Tetragonal Sb2CrO2S3 from first principles

Sb2CrO2S3 was modelled from Sb2CrO2Se3 (I4/mmm; itself a constructed crystal) by replacing Se by S.

The geometry is from PBEsol (our DFT code, 420 eV cutoff) under symmetry constraints. Values from the hybrid HSE06 (our DFT code) and the machine-learned potential PET-OMat-S follow a separate relaxation.

Computing times, on virtual CPUs of a shared AMD EPYC server
Method | k-points | One run
PBEsol (our DFT code) | 9×9×9 | 64 s on 1 CPU
r2SCAN (our DFT code) | 9×9×9 | 69 s on 1 CPU
OFR2 (VASP) | 9×9×9 | not given
HSE06 (our DFT code) | 7×7×7 | 63 s on 8 CPUs
PET-OMat-S | n/a | under 1 s on 1 CPU
PBEsol+DMFT (w2dynamics) | 10×10×10 | not given
One run is the wall time to compute the 8-atom cell from scratch, at fixed geometry with those k-points, plus any analysis of its bands, orbitals and charges, which differs between methods. DMFT's k-points and times are for primitive cells, which can have fewer atoms, and one run covers its bands and all the iterations of its loop.

PBEsol: This metal's phonons change too much with the k-mesh or smearing to give. The formation energy's elemental references include the S8 molecule. HSE06 tends to make a metal's bands too wide and its moments too large, so a GGA is often nearer to measurement. The density of states is a broadened average over interpolated bands, and can be 20% or more from the value at the Fermi level itself. Bulk Sb2CrO2S3 was computed with parallel spins. At its relaxed geometry under PBEsol, the lower of two antiparallel starts ends within 15 meV per magnetic atom, so the true order is left open.

Property | PBEsol | HSE06 | PET-OMat-S
Formation energy (eV/atom) | −0.695 | −0.637 | n/a
Spin moment per atom (μB) | 0.34 | 0.29 | n/a
Volume per atom (Å³) | 15.59 | 15.84 | 16.50
Bulk modulus (GPa) | 98 | n/a | 81
Density of states at E_F (states/eV per atom) | 0.53 | 0.26 | n/a

It has no band gap in PBEsol, and the states at the Fermi level are mainly S p and Cr d. It has none in HSE06 either. The hybrid HISS in our DFT code has no result, as its electronic state failed the program's own checks. Dynamical mean-field theory (PBEsol+DMFT in w2dynamics; U = 5.7 eV and J = 0.7 eV on Cr d; a static U of 8 eV on O p and 3 eV on S p and 2 eV on Sb p) describes the paramagnet at 600 K. Such results depend on U and J, and some true Mott insulators stay metals. The paramagnet is a bad metal, in which d electrons of Cr scatter too strongly to form quasiparticles, so it has no mass enhancement. It has unscreened d moments of up to 3.3 μB.

At 0 K, PET-OMat-S finds it unstable, with imaginary vibration at the zone centre (down to 53i cm⁻¹).

The crystal is tetragonal (I4/mmm). Its primitive cell in POSCAR format:
Sb2CrO2S3
1.0
0 -3.5923 0
-3.5923 0 0
1.7962 -1.7962 -9.6621
O Cr S Sb
2 1 3 2
Direct
0.75 0.75 0.5
0.25 0.25 0.5
0 0 0
0.5 0.5 0
0.1179 0.8821 0.7642
0.8821 0.1179 0.2358
0.3179 0.6821 0.3643
0.6821 0.3179 0.6357